Relaxed structures: P4/mmm SrNb4O6(001) on P-6m2 WC(10-10)

4 cells of SrNb4O6(001) on 9 of WC(10-10), with [010] along [0001]; the film is strained by +4.7% and +2.1% in the plane and −1.6% along its normal. The learned potential PET-MAD placed the film on the substrate, for up to three pairs of terminations. DFT then relaxed up to 6 Å on each side of the interface, with the rest of the substrate held and the rest of the film rigid, and the same atoms of each slab alone.

The interface (45 C, 32 Nb, 48 O, 8 Sr and 45 W atoms), relaxed in r2SCAN+rVV10:
178
Lattice="8.4986 0 0 0 8.7147 0 0 0 40.96" pbc="T T F"
W 2.83 0 6.74
W 5.663 0 6.74
W 8.496 0 6.74
W 2.83 2.904 6.74
W 5.663 2.904 6.74
W 8.496 2.904 6.74
W 2.83 5.809 6.74
W 5.663 5.809 6.74
W 8.496 5.809 6.74
C 1.413 1.452 7.466
C 4.246 1.452 7.466
C 7.079 1.452 7.466
C 1.413 4.357 7.466
C 4.246 4.357 7.466
C 7.079 4.357 7.466
C 1.413 7.262 7.466
C 4.246 7.262 7.466
C 7.079 7.262 7.466
W 2.831 1.452 9.171
W 5.664 1.452 9.171
W 8.497 1.452 9.171
W 2.831 4.357 9.171
W 5.664 4.357 9.171
W 8.497 4.357 9.171
W 2.831 7.262 9.171
W 5.664 7.262 9.171
W 8.497 7.262 9.171
C 1.411 0 10.027
C 4.244 0 10.027
C 7.077 0 10.027
C 1.411 2.905 10.027
C 4.244 2.905 10.027
C 7.077 2.905 10.027
C 1.411 5.81 10.027
C 4.244 5.81 10.027
C 7.077 5.81 10.027
W 0 0 11.701
W 2.833 0 11.701
W 5.666 0 11.701
W 0 2.905 11.701
W 2.833 2.905 11.701
W 5.666 2.905 11.701
W 0 5.81 11.701
W 2.833 5.81 11.701
W 5.666 5.81 11.701
C 1.416 1.452 12.54
C 4.249 1.452 12.54
C 7.082 1.452 12.54
C 1.416 4.357 12.54
C 4.249 4.357 12.54
C 7.082 4.357 12.54
C 1.416 7.262 12.54
C 4.249 7.262 12.54
C 7.082 7.262 12.54
W 0.002 1.442 14.217
W 5.665 1.449 14.223
W 2.834 1.454 14.227
W 0.003 4.359 14.205
W 2.836 4.356 14.22
W 5.662 4.357 14.215
W 0.001 7.27 14.22
W 2.834 7.262 14.228
W 5.665 7.264 14.226
C 1.429 2.904 15.044
C 7.079 2.899 15.018
C 1.425 5.811 15.047
C 7.079 5.816 15.034
C 4.25 0 15.062
C 4.245 2.907 15.062
C 4.246 5.806 15.064
C 1.416 8.714 15.07
C 7.084 8.713 15.072
W 0.001 2.909 16.682
W 5.675 2.901 16.736
W 0.005 5.803 16.704
W 5.668 5.812 16.749
W 0.007 0 16.798
W 2.825 2.899 16.787
W 2.827 5.816 16.774
W 2.835 8.709 16.751
W 5.657 8.713 16.768
C 7.095 4.349 17.255
C 4.251 1.434 17.41
C 7.091 1.496 17.412
C 1.381 4.356 17.39
C 1.42 7.252 17.448
C 4.244 7.273 17.392
C 1.418 1.463 17.454
C 4.275 4.36 17.531
C 7.082 7.224 17.501
Sr 0.146 2.201 19.947
Sr 0.234 6.547 19.941
Sr 4.469 2.187 19.974
Sr 4.449 6.594 19.981
O 3.235 0.081 20.417
O 6.593 0.941 20.429
O 7.455 4.44 20.384
O 2.389 5.352 20.419
O 0.561 0.113 21.68
O 2.398 2.632 21.654
O 4.817 4.483 21.73
O 6.663 6.956 21.706
Nb 2.354 4.487 22.049
Nb 2.428 0.032 22.075
Nb 6.605 0.104 22.072
Nb 6.694 4.398 22.069
O 6.845 2.6 22.539
O 0.547 4.662 22.522
O 4.808 0.266 22.573
O 2.574 6.959 22.572
O 7.29 0.225 23.876
O 2.491 0.786 23.859
O 3.006 4.565 23.873
O 6.757 5.11 23.877
Sr 0.431 2.339 24.102
Sr 4.576 2.429 24.095
Sr 4.679 6.67 24.094
Sr 0.325 6.774 24.098
O 0.51 0.349 25.8
O 4.759 0.349 25.8
O 2.638 2.527 25.796
O 6.887 2.527 25.796
O 0.51 4.707 25.8
O 4.759 4.707 25.8
O 2.638 6.884 25.796
O 6.887 6.884 25.796
Nb 2.635 0.349 25.993
Nb 6.884 0.349 25.993
Nb 2.635 4.707 25.993
Nb 6.884 4.707 25.993
Nb 0.513 0.351 27.901
Nb 4.762 0.351 27.901
Nb 2.636 2.526 27.898
Nb 6.885 2.526 27.898
Nb 0.513 4.708 27.901
Nb 4.762 4.708 27.901
Nb 2.636 6.884 27.898
Nb 6.885 6.884 27.898
O 0.511 2.528 27.964
O 4.76 2.528 27.964
O 0.511 6.885 27.964
O 4.76 6.885 27.964
O 0.512 0.344 30.002
O 4.761 0.344 30.002
Nb 2.636 0.351 30.005
Nb 6.886 0.351 30.005
O 2.634 2.529 30.001
O 6.883 2.529 30.001
O 0.512 4.702 30.002
Nb 2.636 4.709 30.005
O 4.761 4.702 30.002
Nb 6.886 4.709 30.005
O 2.634 6.887 30.001
O 6.883 6.887 30.001
O 0.511 2.527 32.036
O 4.76 2.527 32.036
O 0.511 6.884 32.036
O 4.76 6.884 32.036
Nb 0.508 0.349 32.168
Nb 4.757 0.349 32.168
Nb 2.638 2.507 32.178
Nb 6.888 2.507 32.178
Nb 0.508 4.707 32.168
Nb 4.757 4.707 32.168
Nb 2.638 6.864 32.178
Nb 6.888 6.864 32.178
Nb 2.641 0.36 34.063
Nb 6.89 0.36 34.063
Nb 2.641 4.717 34.063
Nb 6.89 4.717 34.063
O 0.507 0.344 34.19
O 4.757 0.344 34.19
O 2.634 2.522 34.18
O 6.883 2.522 34.18
O 0.507 4.701 34.19
O 4.757 4.701 34.19
O 2.634 6.88 34.18
O 6.883 6.88 34.18

The strained slab of P4/mmm SrNb4O6(001) alone (32 Nb, 48 O and 8 Sr atoms), relaxed in r2SCAN+rVV10:
88
Lattice="8.4986 0 0 0 8.7147 0 0 0 28" pbc="T T F"
O 6.896 0.805 6.976
O 6.896 4.218 6.977
O 2.647 5.168 6.978
O 2.647 8.581 6.975
Sr 0.232 2.512 7.349
Sr 5.061 2.512 7.349
Sr 0.812 6.872 7.349
Sr 4.482 6.872 7.349
O 2.647 2.516 8.566
O 6.896 6.87 8.566
O 0.522 0.334 8.811
O 4.772 0.335 8.812
Nb 6.897 0.264 8.821
Nb 2.648 0.404 8.821
Nb 2.648 4.619 8.82
O 0.522 4.692 8.81
O 4.771 4.691 8.81
Nb 6.897 4.764 8.82
O 6.897 2.51 9.135
O 2.648 6.877 9.135
O 6.896 0.186 10.729
O 2.646 0.486 10.729
O 2.647 4.548 10.728
O 6.895 4.838 10.728
Sr 0.487 2.514 11.037
Sr 4.818 2.515 11.037
Sr 0.568 6.873 11.037
Sr 4.736 6.872 11.037
O 0.525 0.337 12.634
O 4.774 0.337 12.634
O 2.653 2.514 12.63
O 6.902 2.514 12.63
O 0.525 4.695 12.634
O 4.774 4.695 12.634
O 2.653 6.872 12.63
O 6.902 6.872 12.63
Nb 2.65 0.337 12.827
Nb 6.899 0.337 12.827
Nb 2.65 4.694 12.827
Nb 6.899 4.694 12.827
Nb 0.528 0.339 14.735
Nb 4.777 0.339 14.735
Nb 2.651 2.514 14.732
Nb 6.9 2.514 14.732
Nb 0.528 4.696 14.735
Nb 4.777 4.696 14.735
Nb 2.651 6.871 14.732
Nb 6.9 6.871 14.732
O 0.526 2.516 14.798
O 4.775 2.516 14.798
O 0.526 6.873 14.798
O 4.775 6.873 14.798
O 0.527 0.332 16.836
Nb 2.651 0.339 16.839
O 4.776 0.332 16.836
Nb 6.901 0.339 16.839
O 2.649 2.517 16.835
O 6.898 2.517 16.835
O 0.527 4.689 16.836
Nb 2.651 4.696 16.839
O 4.776 4.689 16.836
Nb 6.901 4.696 16.839
O 2.649 6.874 16.835
O 6.898 6.874 16.835
O 0.526 2.514 18.87
O 4.775 2.514 18.87
O 0.526 6.872 18.87
O 4.775 6.872 18.87
Nb 0.523 0.337 19.003
Nb 4.772 0.337 19.003
Nb 2.653 2.494 19.013
Nb 6.903 2.494 19.013
Nb 0.523 4.694 19.003
Nb 4.772 4.694 19.003
Nb 2.653 6.852 19.013
Nb 6.903 6.852 19.013
Nb 2.656 0.348 20.897
Nb 6.905 0.348 20.897
Nb 2.656 4.705 20.897
Nb 6.905 4.705 20.897
O 0.522 0.331 21.024
O 4.772 0.331 21.024
O 2.649 2.51 21.014
O 6.898 2.51 21.014
O 0.522 4.689 21.024
O 4.772 4.689 21.024
O 2.649 6.867 21.014
O 6.898 6.867 21.014

The interface (45 C, 32 Nb, 48 O, 8 Sr and 45 W atoms), relaxed in r2SCAN+rVV10:
178
Lattice="8.4986 0 0 0 8.7147 0 0 0 40.32" pbc="T T F"
W 2.83 0 6.571
W 5.663 0 6.571
W 8.496 0 6.571
W 2.83 2.904 6.571
W 5.663 2.904 6.571
W 8.496 2.904 6.571
W 2.83 5.809 6.571
W 5.663 5.809 6.571
W 8.496 5.809 6.571
C 1.413 1.452 7.298
C 4.246 1.452 7.298
C 7.079 1.452 7.298
C 1.413 4.357 7.298
C 4.246 4.357 7.298
C 7.079 4.357 7.298
C 1.413 7.262 7.298
C 4.246 7.262 7.298
C 7.079 7.262 7.298
W 2.831 1.452 9.002
W 5.664 1.452 9.002
W 8.497 1.452 9.002
W 2.831 4.357 9.002
W 5.664 4.357 9.002
W 8.497 4.357 9.002
W 2.831 7.262 9.002
W 5.664 7.262 9.002
W 8.497 7.262 9.002
C 1.411 0 9.858
C 4.244 0 9.858
C 7.077 0 9.858
C 1.411 2.905 9.858
C 4.244 2.905 9.858
C 7.077 2.905 9.858
C 1.411 5.81 9.858
C 4.244 5.81 9.858
C 7.077 5.81 9.858
W 0 0 11.532
W 2.833 0 11.532
W 5.666 0 11.532
W 0 2.905 11.532
W 2.833 2.905 11.532
W 5.666 2.905 11.532
W 0 5.81 11.532
W 2.833 5.81 11.532
W 5.666 5.81 11.532
C 1.416 1.452 12.371
C 4.249 1.452 12.371
C 7.082 1.452 12.371
C 1.416 4.357 12.371
C 4.249 4.357 12.371
C 7.082 4.357 12.371
C 1.416 7.262 12.371
C 4.249 7.262 12.371
C 7.082 7.262 12.371
W 0.005 1.462 14.049
W 2.828 1.462 14.049
W 5.666 1.454 14.03
W 5.666 4.357 14.045
W 0.005 7.252 14.049
W 2.828 7.252 14.049
W 5.666 7.261 14.03
W 0.005 4.357 14.071
W 2.828 4.357 14.071
C 4.253 0 14.831
C 7.078 0 14.83
C 1.416 0 14.867
C 1.416 2.898 14.936
C 4.236 2.907 14.883
C 7.095 2.907 14.883
C 1.416 5.816 14.936
C 4.236 5.807 14.884
C 7.095 5.806 14.883
W 2.848 -0.001 16.51
W 8.483 -0.001 16.509
W 5.666 2.897 16.538
W 5.665 5.815 16.538
W 5.665 8.713 16.549
W 2.844 2.894 16.626
W 8.487 2.894 16.626
W 2.844 5.819 16.626
W 8.487 5.819 16.626
C 4.253 1.446 17.175
C 7.079 1.446 17.174
C 4.253 7.267 17.177
C 7.078 7.267 17.175
C 4.339 4.357 17.316
C 6.991 4.357 17.315
C 1.416 1.333 17.353
C 1.416 4.356 17.412
C 1.416 7.38 17.355
Nb 5.663 4.351 19.174
Nb 1.412 8.712 19.183
Nb 5.66 8.709 19.606
O 5.662 2.245 19.699
Nb 1.413 4.346 19.659
O 5.662 6.436 19.697
O 3.454 8.707 19.689
O 7.868 8.707 19.69
O 1.411 2.184 19.77
O 3.551 4.345 19.762
O 7.771 4.345 19.762
O 1.411 6.51 19.771
Nb 5.661 2.067 21.652
Nb 1.411 2.251 21.706
Nb 3.49 4.344 21.708
Nb 7.832 4.344 21.708
Nb 1.411 6.44 21.704
Nb 5.661 6.623 21.652
Nb 3.603 8.702 21.659
Nb 7.717 8.702 21.659
O 3.54 2.161 21.753
O 7.782 2.161 21.753
O 3.541 6.527 21.752
O 7.78 6.527 21.753
Nb 5.66 8.7 23.741
O 1.411 2.17 23.847
O 5.66 2.152 23.818
Nb 1.411 4.342 23.753
O 3.534 4.346 23.847
Nb 5.661 4.342 23.786
O 7.787 4.346 23.847
O 1.41 6.515 23.847
O 5.66 6.535 23.816
Nb 1.411 8.698 23.788
O 3.543 8.704 23.819
O 7.778 8.704 23.819
Nb 1.412 2.165 25.916
O 3.536 2.168 25.853
Nb 5.661 2.165 25.916
O 7.785 2.168 25.853
Nb 3.535 4.35 25.915
Nb 7.784 4.35 25.915
Nb 1.412 6.522 25.916
O 3.536 6.526 25.853
Nb 5.661 6.522 25.916
O 7.785 6.526 25.853
Nb 3.535 8.707 25.915
Nb 7.784 8.707 25.915
Nb 1.411 4.346 27.821
Nb 5.66 4.346 27.821
Nb 1.411 8.704 27.821
Nb 5.66 8.704 27.821
O 1.408 2.168 28.018
O 5.658 2.168 28.018
O 3.536 4.346 28.015
O 7.785 4.346 28.015
O 1.408 6.526 28.018
O 5.658 6.526 28.018
O 3.536 8.704 28.015
O 7.785 8.704 28.015
Sr 3.519 2.267 29.618
Sr 7.769 2.267 29.618
Sr 3.519 6.624 29.618
Sr 7.769 6.624 29.618
O 1.422 4.239 29.909
O 5.671 4.239 29.909
O 1.422 8.596 29.909
O 5.671 8.596 29.909
Nb 1.417 0.183 31.807
O 3.541 0.199 31.825
Nb 5.667 0.183 31.807
O 7.79 0.199 31.825
O 1.419 2.174 31.775
O 5.669 2.174 31.775
Nb 1.417 4.54 31.807
Nb 5.667 4.54 31.807
O 3.541 4.556 31.825
O 7.79 4.556 31.825
O 1.419 6.532 31.775
O 5.669 6.532 31.775
Sr 3.544 2.539 33.324
Sr 7.794 2.539 33.324
Sr 3.544 6.897 33.324
Sr 7.794 6.897 33.324
O 1.418 4.045 33.667
O 5.667 4.045 33.667
O 1.418 8.403 33.667
O 5.667 8.403 33.667

The strained slab of P4/mmm SrNb4O6(001) alone (32 Nb, 48 O and 8 Sr atoms), relaxed in r2SCAN+rVV10:
88
Lattice="8.4986 0 0 0 8.7147 0 0 0 28" pbc="T T F"
O 1.407 2.145 7.044
O 5.657 2.144 7.045
O 3.53 4.327 7.035
O 7.779 4.327 7.035
O 1.407 6.502 7.045
O 5.656 6.502 7.044
O 3.53 8.684 7.035
O 7.78 8.685 7.035
Nb 1.407 4.332 7.152
Nb 5.657 4.333 7.151
Nb 1.407 8.69 7.151
Nb 5.656 8.69 7.152
Nb 1.406 2.145 9.038
Nb 5.656 2.146 9.039
Nb 3.531 4.328 9.047
Nb 7.779 4.328 9.047
Nb 1.406 6.503 9.039
Nb 5.656 6.503 9.038
Nb 3.53 8.685 9.047
Nb 7.78 8.685 9.047
O 3.531 2.149 9.157
O 7.78 2.149 9.156
O 3.531 6.506 9.156
O 7.78 6.506 9.157
O 1.406 2.15 11.192
O 5.655 2.149 11.192
Nb 1.407 4.328 11.193
O 3.531 4.327 11.188
Nb 5.656 4.329 11.192
O 7.781 4.327 11.188
O 1.406 6.507 11.192
O 5.655 6.507 11.192
Nb 1.407 8.686 11.192
O 3.531 8.684 11.188
Nb 5.656 8.686 11.193
O 7.78 8.684 11.188
O 3.531 2.151 13.208
O 7.78 2.151 13.208
O 3.531 6.508 13.208
O 7.78 6.508 13.208
Nb 1.407 2.147 13.27
Nb 5.657 2.147 13.27
Nb 3.53 4.332 13.269
Nb 7.779 4.332 13.269
Nb 1.407 6.505 13.27
Nb 5.657 6.505 13.27
Nb 3.53 8.69 13.269
Nb 7.779 8.69 13.269
Nb 1.406 4.329 15.175
Nb 5.655 4.329 15.175
Nb 1.406 8.686 15.175
Nb 5.655 8.686 15.175
O 1.404 2.151 15.372
O 5.653 2.151 15.372
O 3.531 4.329 15.37
O 7.781 4.329 15.37
O 1.404 6.508 15.372
O 5.653 6.508 15.372
O 3.531 8.686 15.37
O 7.781 8.686 15.37
Sr 3.515 2.249 16.972
Sr 7.764 2.249 16.972
Sr 3.515 6.607 16.972
Sr 7.764 6.607 16.972
O 1.417 4.221 17.264
O 5.666 4.221 17.264
O 1.417 8.579 17.264
O 5.666 8.579 17.264
O 1.415 2.157 19.13
O 5.664 2.157 19.13
O 1.415 6.514 19.13
O 5.664 6.514 19.13
Nb 1.413 0.165 19.161
O 3.536 0.181 19.18
Nb 5.662 0.165 19.161
O 7.786 0.181 19.18
Nb 1.413 4.523 19.161
O 3.536 4.539 19.18
Nb 5.662 4.523 19.161
O 7.786 4.539 19.18
Sr 3.54 2.522 20.678
Sr 7.789 2.522 20.678
Sr 3.54 6.879 20.678
Sr 7.789 6.879 20.678
O 1.413 4.028 21.022
O 5.662 4.028 21.022
O 1.413 8.385 21.022
O 5.662 8.385 21.022
